Relaxed structures from a DFT study of interstitial O in amorphous InGaZnO4 of low density (4.75 g/cm³)

They can include metastable forms and reference structures, such as a clean host or a free molecule. Learned potentials proposed many of the starting structures, and made any amorphous part.

A periodic cell (Ga24In24O97Zn24), relaxed in r2SCAN:
169
Lattice="13.7357 0 0 0 13.7357 0 0 0 13.7357" pbc="T T T"
Zn 5.148 8.65 0.037
O 12.269 10.05 0.039
Ga 9.754 1.923 0.097
O 13.091 3.24 0.066
Ga 9.345 5.129 0.107
O 6.606 7.507 0.112
O 9.182 9.677 0.11
O 7.93 1.333 0.244
Ga 13.094 11.683 0.231
Ga 6.287 5.735 0.418
O 9.2 12.554 0.362
O 10.213 3.603 0.773
Zn 8.258 8.152 0.923
O 6.479 12.052 0.86
O 11.972 12.935 0.926
In 1.381 3.346 0.959
O 0.997 11.576 1.037
In 4.279 1.954 1.14
Zn 2.787 8.884 1.092
O 1.964 5.482 1.209
O 9.17 6.489 1.327
O 3.994 13.578 1.442
Ga 12.001 3.888 1.479
O 0.929 8.82 1.508
In 8.342 11.04 1.521
O 0.642 0.945 1.585
Zn 2.05 13.238 1.599
O 11.76 5.714 1.718
In 0.143 6.349 1.731
O 9.898 1.129 1.986
Zn 7.881 1.013 2.219
O 4.419 8.711 2.215
O 6.362 5.538 2.265
Ga 10.685 13.256 2.257
O 2.8 2.848 2.368
O 0.073 4.173 2.397
O 7.715 9.326 2.458
Zn 5.509 12.487 2.588
O 8.114 2.881 2.81
Ga 10.307 6.19 2.754
O 5.319 2.787 2.879
In 0.825 10.538 2.916
O 9.739 11.818 2.93
O 11.618 2.961 3.068
Ga 6.707 3.962 3.152
Zn 3.669 4.25 3.167
O 6.649 0.095 3.27
Zn 0.037 0.2 3.352
Ga 9.816 2.905 3.485
In 5.662 7.137 3.503
O 12.641 10.171 3.541
O 1.451 12.586 3.495
O 13.646 7.047 3.593
O 11.941 13.217 3.691
O 10.445 7.672 3.812
Ga 4.03 9.61 3.819
O 4.478 11.406 3.779
O 9.644 4.859 3.9
Zn 12.291 8.353 3.922
Zn 8.67 8.775 3.994
O 4.142 5.734 4.069
Zn 5.508 1.248 4.231
In 13.345 3.335 4.187
O 2.227 9.926 4.343
O 7.588 7.192 4.384
In 11.078 11.202 4.394
O 3.782 0.542 4.947
O 9.976 1.736 4.923
O 6.856 4.519 4.946
In 2.972 12.355 4.944
O 13.587 1.422 4.974
Ga 8.353 5.654 5.035
O 4.673 8.33 4.952
Zn 11.616 0.712 5.128
Ga 0.067 6.573 5.364
O 9.732 9.732 5.373
O 13.609 4.734 5.609
Zn 3.554 6.765 5.582
O 1.665 7.321 5.868
O 12.465 7.744 5.899
O 5.654 1.98 6.061
In 10.465 7.865 6.202
Zn 1.869 9.58 6.29
O 11.293 11.8 6.308
Ga 3.821 1.5 6.514
Ga 6.636 3.459 6.483
O 9.27 6.219 6.536
O 2.523 11.422 6.715
Zn 0.389 0.879 6.82
In 9.753 2.03 6.944
O 8.421 3.542 6.915
O 11.484 0.767 7.11
Zn 10.06 10.618 7.236
O 2.383 0.542 7.392
Zn 13.167 4.072 7.397
O 3.386 2.928 7.543
O 3.627 6.234 7.462
O 11.217 3.571 7.611
O 13.652 12.905 7.678
Ga 11.827 12.784 7.8
O 6.081 4.236 8.03
In 1.764 6.963 7.976
O 10.06 8.884 8.027
O 1.408 9.018 8.032
In 9.664 4.932 8.126
O 0.058 2.341 8.182
O 0.045 5.724 8.169
In 1.801 12.396 8.436
In 4.095 4.625 8.601
O 10.41 11.875 8.714
O 9.633 1.556 9.005
In 2.067 2.127 9.017
In 11.799 1.972 9.071
O 10.928 6.193 9.314
Ga 12.764 6.162 9.606
Ga 6.794 3.87 9.715
O 2.284 4.181 9.666
O 8.508 4.511 9.811
In 10.838 8.283 9.764
O 12.897 8.018 9.902
O 11.888 13.682 9.888
O 1.603 0.252 10.043
O 1.937 7.138 10.093
In 0.999 9.073 10.081
O 1.677 11.108 10.09
O 6.871 2.059 10.289
Ga 10.35 12.636 10.349
Ga 8.655 1.539 10.529
O 5.218 4.478 10.485
O 11.621 3.267 10.618
O 3.592 1.885 10.783
Ga 1.571 5.487 10.772
Zn 13.564 13.719 10.774
Zn 9.98 4.157 11.097
O 13.483 5.301 11.101
Zn 5.371 1.165 11.212
O 8.908 13.519 11.158
Zn 13.041 3.487 11.83
O 10.787 8.395 11.793
O 10.782 11.485 11.764
Ga 2.255 1.076 11.87
O 0.399 1.651 11.889
O 9.012 2.624 12.019
In 4.046 3.668 12.025
O 5.868 13.221 11.964
O 0.869 9.574 12.16
In 1.757 11.468 12.156
O 2.429 4.994 12.288
O 10.354 5.526 12.389
O 13.652 12.679 12.488
Zn 11.702 6.778 12.592
O 2.833 13.189 12.586
Ga 10.62 9.917 12.785
O 11.153 1.086 12.963
O 5.387 2.279 13.037
Zn 7.211 2.874 12.953
O 4.541 10.333 12.988
Zn 10.712 12.961 13.016
In 7.632 13.22 12.984
O 2.689 2.313 13.355
O 7.602 4.68 13.438
O 3.435 7.768 13.416
In 4.644 12.433 13.46
O 13.252 7.14 13.568
Ga 0.019 8.874 13.6
In 13.114 0.987 13.666
O 4.668 5 13.707
Ga 3.118 6.038 13.65
O 3.224 10.633 13.711

A periodic cell (Ga24In24O97Zn24), relaxed in HSE06:
169
Lattice="13.7357 0 0 0 13.7357 0 0 0 13.7357" pbc="T T T"
O 12.321 10.052 0.016
Ga 9.752 1.899 0.11
O 13.084 3.223 0.09
Ga 9.337 5.118 0.106
O 9.212 9.67 0.076
O 7.927 1.315 0.246
Ga 13.138 11.681 0.233
O 9.177 12.527 0.327
Ga 6.28 5.739 0.423
O 10.204 3.589 0.759
O 6.457 12.021 0.843
Zn 8.227 8.156 0.861
O 11.985 12.911 0.913
In 1.368 3.305 0.998
In 4.274 1.945 1.141
Zn 2.95 8.873 1.123
O 1.025 11.585 1.065
O 1.91 5.451 1.158
O 9.158 6.496 1.304
O 3.995 13.573 1.421
Ga 11.971 3.87 1.484
O 1.054 8.869 1.492
In 8.36 11.02 1.484
O 0.625 0.94 1.596
Zn 2.05 13.244 1.626
O 11.74 5.693 1.728
In 0.117 6.308 1.731
O 9.9 1.086 1.962
Zn 7.904 1.017 2.242
Ga 10.703 13.233 2.247
O 6.349 5.573 2.272
O 2.814 2.838 2.372
O 0.055 4.145 2.415
O 4.392 8.662 2.389
O 7.739 9.323 2.411
Zn 5.514 12.463 2.591
Ga 10.284 6.214 2.737
O 8.121 2.898 2.823
O 5.331 2.802 2.877
In 0.857 10.523 2.929
O 9.767 11.783 2.896
O 11.569 2.988 3.089
Ga 6.712 3.989 3.148
Zn 3.707 4.207 3.213
O 6.639 0.097 3.259
Zn 0.038 0.183 3.379
In 5.604 7.152 3.544
O 1.465 12.584 3.522
Ga 9.787 2.982 3.558
O 13.644 7.052 3.568
O 12.669 10.175 3.558
O 11.93 13.216 3.693
O 10.43 7.689 3.789
O 4.48 11.4 3.825
O 9.61 4.911 3.911
Zn 12.282 8.352 3.912
Ga 4.022 9.602 3.945
Zn 8.651 8.783 3.978
O 4.151 5.706 4.116
Zn 5.522 1.249 4.246
In 13.3 3.328 4.195
O 7.541 7.223 4.398
O 2.214 9.951 4.415
In 11.086 11.192 4.382
O 3.789 0.555 4.969
O 13.556 1.429 4.972
O 9.953 1.777 4.956
O 6.87 4.52 4.952
In 2.989 12.377 4.959
Zn 11.575 0.715 5.121
Ga 8.32 5.705 5.05
O 4.67 8.322 5.071
Ga 0.045 6.554 5.338
O 9.73 9.733 5.364
O 13.527 4.727 5.602
Zn 3.559 6.739 5.636
O 1.647 7.212 5.878
O 12.437 7.72 5.871
O 5.661 1.989 6.075
In 10.455 7.885 6.201
O 11.245 11.831 6.281
Zn 1.884 9.668 6.351
Ga 3.827 1.512 6.53
Ga 6.64 3.469 6.493
O 9.261 6.244 6.545
Zn 0.359 0.897 6.83
O 2.564 11.49 6.754
O 8.417 3.548 6.943
In 9.748 2.045 6.976
O 11.474 0.781 7.112
Zn 10.026 10.642 7.226
O 2.363 0.58 7.395
Zn 13.14 4.083 7.408
O 3.63 6.245 7.527
O 3.405 2.93 7.567
O 11.192 3.58 7.645
O 13.639 12.898 7.66
Ga 11.815 12.792 7.776
O 6.078 4.239 8.039
In 1.746 6.95 7.97
O 10.075 8.904 8.022
O 1.4 8.998 8.025
In 9.654 4.955 8.132
O 0.038 2.349 8.196
O 0.041 5.713 8.198
In 1.788 12.445 8.445
In 4.101 4.624 8.621
O 10.415 11.893 8.706
O 9.631 1.55 9.016
In 2.055 2.142 9.012
In 11.787 1.977 9.088
O 10.932 6.209 9.309
O 2.277 4.178 9.649
Ga 12.765 6.172 9.624
Ga 6.8 3.871 9.715
In 10.849 8.287 9.746
O 8.51 4.522 9.812
O 12.9 8.031 9.889
O 11.889 13.699 9.897
O 1.591 0.276 10.035
O 1.92 7.142 10.083
In 1 9.073 10.069
O 1.667 11.111 10.058
O 6.87 2.059 10.283
Ga 10.358 12.644 10.343
Ga 8.647 1.528 10.534
O 5.226 4.47 10.494
O 11.624 3.263 10.632
O 3.582 1.893 10.801
Ga 1.574 5.483 10.751
Zn 13.56 13.722 10.795
Zn 9.978 4.153 11.113
O 13.494 5.306 11.109
Zn 5.366 1.163 11.202
O 8.905 13.509 11.151
O 10.803 11.491 11.75
O 10.796 8.41 11.766
Ga 2.255 1.079 11.886
O 0.402 1.637 11.919
Zn 13.037 3.494 11.851
O 9.005 2.61 12.019
In 4.059 3.66 12.034
O 5.869 13.224 11.968
In 1.784 11.466 12.11
O 2.469 4.997 12.242
O 0.914 9.573 12.151
O 10.361 5.527 12.407
O 13.69 12.662 12.489
O 2.852 13.175 12.548
Zn 11.679 6.821 12.627
O 4.58 10.311 12.745
Ga 10.661 9.924 12.77
O 11.156 1.072 12.979
Zn 7.213 2.861 12.974
Zn 10.713 12.947 13.024
In 7.622 13.217 12.979
O 5.379 2.279 13.051
Zn 5.164 8.541 13.236
O 2.681 2.311 13.375
O 3.437 7.735 13.393
In 4.646 12.414 13.442
O 7.593 4.665 13.47
Ga 3.099 6.005 13.643
O 13.232 7.183 13.623
Ga 0.098 8.886 13.621
O 3.364 10.597 13.571
In 13.109 0.981 13.676
O 4.663 5.002 13.716
O 6.607 7.485 13.703

A periodic cell (Ga24In24O97Zn24, charge -1, net moment 1 μB), relaxed in r2SCAN:
169
Lattice="13.7357 0 0 0 13.7357 0 0 0 13.7357" pbc="T T T"
Ga 9.724 1.816 0.145
O 13.107 3.216 0.067
O 12.317 10.004 0.132
Ga 9.385 5.061 0.182
O 9.252 9.552 0.227
Ga 13.13 11.65 0.187
O 7.891 1.259 0.292
O 6.661 7.425 0.329
O 9.188 12.471 0.29
Ga 6.324 5.639 0.482
Zn 2.775 9.392 0.508
O 10.221 3.5 0.797
O 6.438 11.888 0.802
O 11.983 12.906 0.846
Zn 5.219 8.426 0.855
In 1.358 3.089 1.043
O 1.042 11.588 0.983
In 4.339 1.926 1.103
Zn 8.354 8.05 1.066
O 2.176 5.536 1.405
O 1.09 8.875 1.4
O 0.658 0.963 1.528
Ga 12.017 3.822 1.466
O 9.168 6.338 1.476
In 8.377 10.979 1.54
Zn 2.074 13.237 1.49
O 4.039 13.541 1.452
In 0.223 6.268 1.746
O 11.808 5.63 1.766
O 4.201 9.532 1.946
O 9.902 1.047 2.001
Ga 10.748 13.193 2.215
Zn 7.819 0.962 2.275
O 2.956 2.923 2.328
O 6.265 5.332 2.32
O 0.173 4.131 2.43
O 7.762 9.274 2.547
Zn 5.542 12.352 2.571
O 5.589 2.356 2.734
Zn 3.317 4.684 2.847
O 8.204 2.806 2.883
Ga 10.374 6.074 2.857
In 0.952 10.482 2.856
O 9.841 11.733 2.875
O 11.714 2.821 3.007
Ga 6.686 3.743 3.142
O 6.787 13.572 3.348
Zn 0.102 0.171 3.372
O 1.527 12.567 3.429
Ga 9.924 2.722 3.463
O 13.732 7.046 3.573
O 12.778 10.159 3.58
O 12.016 13.178 3.625
O 10.541 7.614 3.815
Ga 4.104 9.644 3.768
Zn 12.354 8.346 3.897
O 9.842 4.69 4.009
In 5.926 6.599 4.008
Zn 8.771 8.659 4.026
O 4.63 11.418 3.985
Zn 5.578 1.013 4.243
In 13.344 3.276 4.218
O 4.131 5.528 4.25
O 2.311 9.934 4.382
In 11.184 11.184 4.378
O 7.862 6.969 4.559
O 4.726 8.184 4.686
O 3.798 0.557 4.95
O 10.038 1.623 4.948
O 6.792 4.527 4.888
In 3.009 12.367 4.926
O 13.649 1.379 4.955
Zn 11.543 0.379 5.25
Ga 8.586 5.332 5.247
Ga 0.081 6.549 5.349
O 9.864 9.737 5.338
Zn 3.484 6.767 5.549
O 13.578 4.721 5.609
O 1.667 7.274 5.885
O 12.544 7.772 5.874
O 5.706 1.93 6.041
O 11.187 12.143 6.208
In 10.564 7.893 6.26
Zn 1.899 9.678 6.301
Ga 6.632 3.44 6.439
Ga 3.837 1.548 6.493
O 8.485 3.73 6.643
O 9.463 6.209 6.639
O 2.562 11.498 6.727
Zn 0.337 0.943 6.828
In 9.841 2.177 6.91
Zn 10.131 10.736 7.149
O 11.564 0.917 7.153
O 2.384 0.636 7.383
Zn 13.196 4.141 7.444
O 3.447 2.987 7.543
O 3.684 6.306 7.482
O 13.638 12.9 7.564
O 11.237 3.673 7.684
O 6.142 4.189 8.016
In 1.793 7.005 7.995
O 10.198 9.011 7.976
O 1.486 9.059 8.013
Ga 11.823 12.956 7.975
O 0.1 2.428 8.193
O 0.02 5.821 8.193
In 9.744 5.027 8.297
In 1.776 12.492 8.388
In 4.143 4.674 8.604
O 10.352 11.973 8.65
O 9.582 1.698 8.959
In 2.095 2.195 9.003
In 11.81 2.025 9.122
O 10.891 6.372 9.427
Ga 12.734 6.377 9.59
Ga 6.809 3.778 9.716
O 2.296 4.28 9.698
O 11.991 0.03 9.756
O 12.825 8.229 9.789
O 8.498 4.487 9.857
In 10.712 8.494 9.879
O 1.643 0.301 10.031
In 0.939 9.172 10.045
O 1.552 11.2 10.023
O 1.862 7.222 10.107
O 6.861 1.955 10.229
O 9.161 10.068 10.389
Ga 9.792 11.874 10.359
Ga 8.641 1.35 10.469
O 5.248 4.454 10.465
O 11.614 3.337 10.646
Zn 13.584 13.732 10.705
O 3.578 1.956 10.766
Ga 1.532 5.574 10.806
O 13.41 5.455 11.124
O 8.785 13.295 11.098
Zn 5.336 1.171 11.223
Zn 9.913 4.038 11.198
Zn 13.039 3.541 11.841
O 10.826 11.329 11.828
Ga 2.228 1.159 11.854
O 0.374 1.708 11.854
O 10.984 8.262 11.924
O 8.963 2.445 11.985
In 4.016 3.732 12.022
O 5.778 13.214 12.004
In 1.776 11.557 12.062
O 0.853 9.606 12.159
O 2.409 5.123 12.332
O 13.608 12.694 12.441
O 10.403 5.408 12.466
Zn 11.868 6.585 12.517
O 2.691 13.344 12.717
O 11.11 1.047 12.935
Zn 7.227 2.803 12.944
Ga 10.687 9.765 12.899
Zn 10.686 12.924 12.883
O 5.388 2.306 12.978
O 3.449 10.714 13.012
In 7.551 13.139 13.019
O 2.707 2.388 13.324
In 4.537 12.363 13.448
O 7.643 4.604 13.481
In 13.086 0.927 13.587
O 13.363 7.055 13.611
O 3.658 7.803 13.563
Ga 0.038 8.824 13.594
O 4.691 5.005 13.685
Ga 3.174 6.109 13.698

A periodic cell (Ga24In24O97Zn24, charge -1, net moment 1 μB), relaxed in HSE06:
169
Lattice="13.7357 0 0 0 13.7357 0 0 0 13.7357" pbc="T T T"
O 13.103 3.186 0.084
O 12.329 10.014 0.096
Ga 9.729 1.797 0.158
Ga 9.378 5.048 0.186
O 9.265 9.557 0.209
Ga 13.156 11.648 0.189
O 7.9 1.244 0.295
O 6.67 7.42 0.315
O 9.172 12.459 0.273
Ga 6.329 5.641 0.49
Zn 2.781 9.396 0.516
O 10.22 3.488 0.788
Zn 5.21 8.431 0.783
O 6.437 11.886 0.796
O 11.99 12.89 0.839
Zn 8.359 8.053 1.046
O 1.034 11.596 1.034
In 4.34 1.935 1.109
In 1.344 3.016 1.061
O 2.178 5.612 1.403
O 1.085 8.906 1.394
O 4.028 13.555 1.431
O 0.645 0.943 1.534
Ga 12.005 3.804 1.465
O 9.188 6.342 1.462
In 8.4 10.972 1.524
Zn 2.076 13.224 1.546
In 0.211 6.25 1.737
O 11.811 5.605 1.779
O 4.205 9.485 1.949
O 9.913 1.029 1.999
Ga 10.771 13.188 2.216
Zn 7.846 0.959 2.291
O 2.963 2.947 2.307
O 6.285 5.341 2.329
O 0.195 4.115 2.422
O 7.793 9.285 2.533
Zn 5.565 12.341 2.571
O 5.595 2.362 2.732
Zn 3.283 4.726 2.823
O 8.213 2.81 2.886
Ga 10.374 6.075 2.854
In 0.947 10.476 2.88
O 9.861 11.726 2.859
O 11.699 2.849 3.029
Ga 6.692 3.745 3.143
Zn 0.106 0.159 3.421
O 6.79 13.574 3.353
Ga 9.917 2.759 3.504
O 1.538 12.559 3.47
O 13.718 7.033 3.555
O 12.777 10.159 3.602
O 12.011 13.181 3.64
O 10.529 7.614 3.806
Ga 4.101 9.623 3.763
Zn 12.348 8.337 3.892
O 9.823 4.711 4.018
In 5.917 6.583 4.022
Zn 8.753 8.652 4.035
O 4.625 11.4 3.971
In 13.351 3.278 4.207
O 4.135 5.514 4.247
Zn 5.595 1.024 4.255
O 2.312 9.924 4.388
In 11.175 11.174 4.376
O 7.835 6.972 4.589
O 4.729 8.171 4.685
O 13.693 1.41 4.947
O 6.799 4.517 4.891
In 3.042 12.365 4.933
O 3.823 0.544 4.973
O 10.008 1.644 4.974
Zn 11.456 0.34 5.263
Ga 8.578 5.347 5.266
Ga 0.071 6.537 5.33
O 9.865 9.732 5.342
O 13.534 4.718 5.594
Zn 3.491 6.742 5.562
O 1.663 7.203 5.886
O 12.533 7.754 5.858
O 5.72 1.929 6.062
O 11.157 12.153 6.192
In 10.57 7.9 6.261
Zn 1.92 9.72 6.322
Ga 6.637 3.444 6.448
Ga 3.851 1.545 6.506
O 9.471 6.223 6.649
O 8.486 3.744 6.651
O 2.581 11.529 6.737
Zn 0.322 0.956 6.825
In 9.839 2.196 6.933
Zn 10.112 10.746 7.148
O 11.557 0.923 7.152
O 2.388 0.649 7.386
Zn 13.188 4.152 7.44
O 3.689 6.305 7.504
O 13.634 12.897 7.55
O 3.466 2.982 7.554
O 11.223 3.68 7.707
O 6.143 4.194 8.019
In 1.793 6.994 7.985
O 1.487 9.04 8.003
O 10.232 9.016 7.971
Ga 11.826 12.97 7.985
O 0.097 2.438 8.193
O 0.022 5.824 8.2
In 9.751 5.05 8.305
In 1.77 12.52 8.384
In 4.149 4.673 8.609
O 10.369 11.968 8.659
O 9.582 1.684 8.958
In 2.093 2.206 8.99
In 11.809 2.034 9.123
O 10.913 6.376 9.427
Ga 12.757 6.379 9.608
O 12.018 0.052 9.742
Ga 6.813 3.789 9.714
O 2.301 4.281 9.674
O 8.507 4.487 9.845
O 12.836 8.229 9.812
In 10.725 8.483 9.857
O 1.641 0.324 10.009
In 0.952 9.169 10.033
O 1.568 11.197 9.999
O 1.856 7.22 10.091
O 6.86 1.965 10.219
O 9.085 10.064 10.295
Ga 9.761 11.868 10.352
Ga 8.629 1.344 10.461
O 5.251 4.452 10.467
Zn 13.595 0.001 10.719
O 11.618 3.317 10.66
O 3.573 1.975 10.775
Ga 1.551 5.568 10.79
O 13.44 5.436 11.117
O 8.757 13.287 11.079
Zn 5.332 1.179 11.214
Zn 9.915 4.023 11.204
Zn 13.045 3.537 11.85
O 10.798 11.335 11.807
Ga 2.235 1.167 11.853
O 0.38 1.692 11.876
O 10.943 8.285 11.894
O 8.957 2.429 11.979
In 4.032 3.736 12.035
In 1.803 11.55 12.028
O 5.784 13.226 12.011
O 0.87 9.61 12.147
O 2.442 5.13 12.31
O 13.64 12.683 12.447
O 10.392 5.404 12.474
Zn 11.813 6.629 12.546
O 2.721 13.332 12.646
Ga 10.692 9.786 12.88
Zn 10.685 12.91 12.889
O 11.113 1.032 12.951
O 5.384 2.314 12.99
Zn 7.234 2.791 12.96
O 3.451 10.736 13.027
In 7.545 13.137 13.02
O 2.702 2.383 13.332
In 4.534 12.384 13.438
O 7.639 4.594 13.499
O 3.648 7.818 13.51
In 13.085 0.907 13.587
O 13.324 7.078 13.631
Ga 0.051 8.832 13.586
O 4.693 5.024 13.694
Ga 3.176 6.124 13.68

A periodic cell (Ga24In24O97Zn24, charge -2), relaxed in r2SCAN:
169
Lattice="13.7357 0 0 0 13.7357 0 0 0 13.7357" pbc="T T T"
O 13.121 3.253 0.077
O 9.222 9.578 0.129
O 12.233 9.998 0.104
Ga 13.028 11.632 0.103
Ga 9.718 1.848 0.199
Ga 9.382 5.07 0.186
O 7.891 1.271 0.315
O 6.648 7.424 0.327
O 9.209 12.525 0.322
Ga 6.32 5.639 0.478
Zn 2.711 9.357 0.477
Zn 5.19 8.424 0.818
O 6.448 11.886 0.793
O 10.208 3.528 0.859
O 0.972 11.587 0.938
O 12.019 12.963 0.871
In 1.368 3.118 1.041
Zn 8.371 8.076 0.992
In 4.327 1.905 1.098
O 2.202 5.562 1.406
O 1.028 8.859 1.378
O 4.025 13.524 1.447
O 0.685 0.993 1.546
Ga 12.035 3.855 1.48
O 9.157 6.359 1.464
In 8.426 10.968 1.5
Zn 2.046 13.208 1.454
In 0.251 6.319 1.747
O 11.817 5.659 1.772
O 4.148 9.487 1.928
O 9.902 1.06 2.039
Ga 10.756 13.194 2.213
Zn 7.81 0.952 2.293
O 2.97 2.944 2.319
O 6.231 5.316 2.314
O 0.193 4.164 2.438
O 7.797 9.273 2.512
Zn 5.551 12.332 2.56
O 5.588 2.333 2.724
Zn 3.33 4.706 2.837
Ga 10.366 6.083 2.845
In 0.907 10.483 2.809
O 8.193 2.793 2.912
O 9.846 11.738 2.876
O 11.734 2.838 3.013
Ga 6.673 3.73 3.139
Zn 0.093 0.173 3.364
Ga 9.934 2.716 3.449
O 1.51 12.556 3.397
O 6.777 13.555 3.36
O 0.01 7.061 3.587
O 12.77 10.162 3.625
O 12.011 13.178 3.648
Ga 4.066 9.63 3.745
O 10.54 7.608 3.821
Zn 12.35 8.345 3.911
O 9.831 4.691 3.988
In 5.917 6.598 4.002
Zn 8.775 8.657 4.006
O 4.613 11.4 3.96
Zn 5.558 0.996 4.237
In 13.374 3.277 4.214
O 4.127 5.525 4.267
O 2.279 9.941 4.358
In 11.159 11.182 4.401
O 7.852 6.965 4.544
O 4.711 8.184 4.677
O 3.781 0.537 4.946
O 10.043 1.631 4.949
O 6.78 4.521 4.883
In 2.984 12.345 4.897
O 13.677 1.383 4.951
Ga 8.579 5.324 5.231
Zn 11.523 0.364 5.263
O 9.848 9.728 5.332
Ga 0.085 6.553 5.359
O 13.598 4.724 5.609
Zn 3.481 6.771 5.56
O 1.669 7.294 5.897
O 12.536 7.757 5.884
O 5.689 1.917 6.032
O 11.136 12.137 6.238
In 10.552 7.889 6.264
Zn 1.883 9.671 6.287
Ga 6.625 3.423 6.427
Ga 3.818 1.532 6.488
O 8.475 3.714 6.633
O 9.453 6.192 6.625
O 2.539 11.498 6.712
Zn 0.316 0.93 6.828
In 9.838 2.172 6.914
O 11.558 0.906 7.154
Zn 10.13 10.714 7.202
O 2.376 0.625 7.388
Zn 13.197 4.15 7.441
O 3.434 2.98 7.531
O 3.681 6.301 7.491
O 13.619 12.886 7.56
O 11.235 3.674 7.674
O 6.135 4.16 8.011
In 1.795 7.02 8.01
O 10.165 8.978 7.969
O 1.526 9.078 8.027
Ga 11.804 12.946 8.006
O 0.099 2.433 8.177
O 0.027 5.823 8.193
In 9.741 5.028 8.295
In 1.756 12.481 8.39
In 4.141 4.659 8.601
O 10.388 11.922 8.727
O 9.581 1.696 8.965
In 2.084 2.19 8.999
In 11.815 2.04 9.115
O 10.881 6.368 9.419
Ga 12.721 6.404 9.575
O 12.012 0.066 9.748
Ga 6.814 3.741 9.707
O 2.296 4.276 9.696
O 12.815 8.253 9.691
O 8.49 4.477 9.849
In 10.674 8.499 9.903
O 1.631 0.312 10.028
O 1.535 11.212 10.042
O 1.854 7.226 10.119
In 0.91 9.182 10.052
O 6.871 1.917 10.216
Ga 8.657 1.299 10.478
O 5.255 4.428 10.457
Ga 9.898 11.745 10.472
O 11.611 3.343 10.642
Zn 13.576 13.726 10.731
O 3.581 1.949 10.761
Ga 1.517 5.571 10.8
O 9.438 9.982 10.804
O 13.398 5.458 11.102
O 8.838 13.262 11.142
Zn 5.337 1.162 11.222
Zn 9.901 4.017 11.195
Ga 2.225 1.153 11.847
Zn 13.026 3.541 11.848
O 0.38 1.731 11.864
O 11.156 8.22 11.941
O 11.107 11.529 11.906
O 8.95 2.431 11.982
In 4.012 3.722 12.016
O 5.791 13.21 12.006
In 1.758 11.55 12.098
O 0.84 9.595 12.167
O 2.394 5.105 12.326
O 10.411 5.371 12.473
Zn 11.896 6.54 12.533
O 13.663 12.753 12.463
Ga 10.519 9.818 12.598
O 2.719 13.342 12.7
Zn 7.226 2.797 12.941
Zn 10.664 13.058 12.882
O 11.134 1.157 12.988
O 5.388 2.301 12.976
O 3.441 10.707 13.03
In 7.568 13.144 13.018
O 2.71 2.384 13.324
In 4.546 12.351 13.443
O 7.641 4.599 13.488
O 3.642 7.806 13.506
In 13.113 0.939 13.614
O 13.418 7.02 13.594
Ga 13.656 8.831 13.57
O 4.692 5.017 13.654
Ga 3.168 6.112 13.671
